Relaxed surfaces of LiSiPd2 (Fm-3m)

Miller indices refer to the conventional cell with roughly a = 5.9 Å. A slab's termination, or an adsorbate's site, needn't be the most stable one. Unless it was free, the lattice is the bulk crystal's, which may come from another functional.

A (110) slab (7 Li, 14 Pd and 7 Si atoms), relaxed in r2SCAN:
28
Lattice="4.1747 0 0 0 5.904 0 0 0 26.8042" pbc="T T F"
Li 0 0 6.604
Si 0 2.952 7.222
Pd 2.087 1.572 7.303
Pd 2.087 4.332 7.303
Si 2.087 0 9.18
Pd 0 1.449 9.243
Pd 0 4.455 9.243
Li 2.087 2.952 9.317
Li 0 0 11.333
Pd 2.087 1.463 11.306
Si 0 2.952 11.314
Pd 2.087 4.44 11.306
Si 2.087 0 13.402
Pd 0 1.474 13.402
Li 2.087 2.952 13.402
Pd 0 4.43 13.402
Li 0 0 15.472
Pd 2.087 1.463 15.498
Si 0 2.952 15.49
Pd 2.087 4.44 15.498
Li 2.087 2.952 17.487
Si 2.087 0 17.624
Pd 0 1.449 17.561
Pd 0 4.455 17.561
Pd 2.087 1.572 19.502
Pd 2.087 4.332 19.502
Si 0 2.952 19.582
Li 0 0 20.2

A (331) slab (16 Li, 32 Pd and 16 Si atoms), relaxed in r2SCAN:
64
Lattice="4.1747 0 0 0 18.1973 0 0 0 25.1157" pbc="T T F"
Li 0 0.084 7.043
Pd 0 7.578 7.719
Pd 2.087 16.659 7.74
Li 0 12.333 7.928
Si 0 15.324 7.924
Li 2.087 3.249 7.96
Si 2.087 6.228 7.957
Pd 0 4.885 8.311
Pd 2.087 13.974 8.296
Pd 0 1.912 9.009
Pd 2.087 10.933 8.961
Si 2.087 0.538 9.08
Si 0 9.573 9.153
Pd 2.087 8.181 9.507
Pd 0 17.286 9.521
Li 0 6.712 9.966
Li 2.087 15.803 9.975
Pd 0 14.341 10.225
Pd 2.087 5.25 10.251
Si 0 3.853 10.517
Si 2.087 12.891 10.452
Pd 0 11.497 10.814
Pd 2.087 2.433 10.876
Li 0 0.96 11.291
Li 2.087 10.05 11.26
Pd 0 8.651 11.53
Pd 2.087 17.766 11.504
Si 2.087 7.176 11.878
Si 0 16.28 11.879
Pd 2.087 14.814 12.236
Pd 0 5.74 12.27
Li 0 13.389 12.532
Li 2.087 4.329 12.584
Pd 2.087 11.979 12.846
Pd 0 2.904 12.88
Si 2.087 1.438 13.237
Si 0 10.542 13.237
Pd 2.087 9.068 13.586
Pd 0 18.15 13.612
Li 2.087 16.758 13.825
Li 0 7.668 13.855
Pd 0 15.285 14.24
Pd 2.087 6.221 14.302
Si 2.087 13.865 14.599
Si 0 4.828 14.664
Pd 2.087 3.378 14.89
Pd 0 12.468 14.864
Li 0 1.915 15.141
Li 2.087 11.007 15.149
Pd 2.087 0.433 15.595
Pd 0 9.538 15.609
Si 2.087 8.145 15.962
Si 0 17.181 16.036
Pd 2.087 15.807 16.107
Pd 0 6.785 16.154
Pd 0 3.744 16.82
Pd 2.087 12.833 16.805
Si 2.087 2.395 17.191
Li 2.087 5.385 17.188
Si 0 11.49 17.159
Li 0 14.47 17.156
Pd 0 1.059 17.375
Pd 2.087 10.141 17.397
Li 2.087 17.634 18.073

A (111) slab (5 Li, 10 Pd and 5 Si atoms), relaxed in r2SCAN with the first 10 atoms held:
20
Lattice="4.1747 0 0 -2.0874 3.6154 0 0 0 30.4712" pbc="T T F"
Pd 2.087 1.205 11.401
Si 0 0 12.253
Pd 0 2.41 13.105
Li 2.087 1.205 13.957
Pd 0 0 14.809
Si 0 2.41 15.662
Pd 2.087 1.205 16.514
Li 0 0 17.366
Pd 0 2.41 18.218
Si 2.087 1.205 19.07
Li 0 0 7.032
Pd 0 2.41 8.24
Si 2.087 1.205 8.758
Pd 0 0 9.727
Li 0 2.41 10.634
Pd 0 0 19.935
Li 0 2.41 20.714
Pd 2.087 1.205 21.685
Si 0 0 22.452
Pd 0 2.41 23.113

A (210) slab (16 Li, 32 Pd and 16 Si atoms), relaxed in r2SCAN:
64
Lattice="5.904 0 0 0 13.2017 0 0 0 24.8414" pbc="T T F"
Li 0 0.08 6.838
Si 2.952 13.023 7.366
Li 2.952 2.619 7.728
Li 0 8.964 7.73
Pd 1.452 4.749 7.968
Pd 4.452 4.749 7.968
Pd 1.515 11.231 7.999
Pd 4.389 11.231 7.999
Si 0 2.883 8.496
Si 2.952 9.316 8.604
Pd 1.452 0.793 9.036
Pd 4.452 0.793 9.036
Pd 1.543 7.376 9.2
Pd 4.361 7.376 9.2
Si 2.952 5.352 9.727
Li 0 5.36 9.83
Si 0 11.987 9.753
Li 2.952 11.973 9.884
Pd 1.513 3.283 10.425
Pd 4.391 3.283 10.425
Pd 1.437 9.922 10.497
Pd 4.467 9.922 10.497
Si 2.952 1.298 11.045
Li 0 1.347 11.098
Si 0 7.888 11.06
Li 2.952 7.957 11.167
Pd 1.503 5.916 11.763
Pd 4.401 5.916 11.763
Pd 1.458 12.559 11.774
Pd 4.446 12.559 11.774
Si 0 3.936 12.382
Li 2.952 3.934 12.386
Li 0 10.587 12.455
Si 2.952 10.586 12.459
Pd 1.494 1.963 13.068
Pd 4.41 1.963 13.068
Pd 1.449 8.606 13.079
Pd 4.455 8.606 13.079
Li 0 6.564 13.674
Li 2.952 13.175 13.744
Si 0 0.022 13.796
Si 2.952 6.634 13.781
Pd 1.515 4.6 14.344
Pd 4.389 4.6 14.344
Pd 1.439 11.238 14.417
Pd 4.465 11.238 14.417
Li 0 2.548 14.958
Li 2.952 9.162 15.011
Si 2.952 2.535 15.088
Si 0 9.17 15.115
Pd 1.409 7.146 15.641
Pd 4.495 7.146 15.641
Pd 1.5 0.527 15.805
Pd 4.404 0.527 15.805
Si 0 5.206 16.237
Si 2.952 11.639 16.345
Pd 1.437 3.291 16.842
Pd 4.466 3.291 16.842
Pd 1.5 9.773 16.874
Pd 4.404 9.773 16.874
Li 2.952 5.558 17.112
Li 0 11.902 17.113
Si 0 1.499 17.476
Li 2.952 1.24 18.004
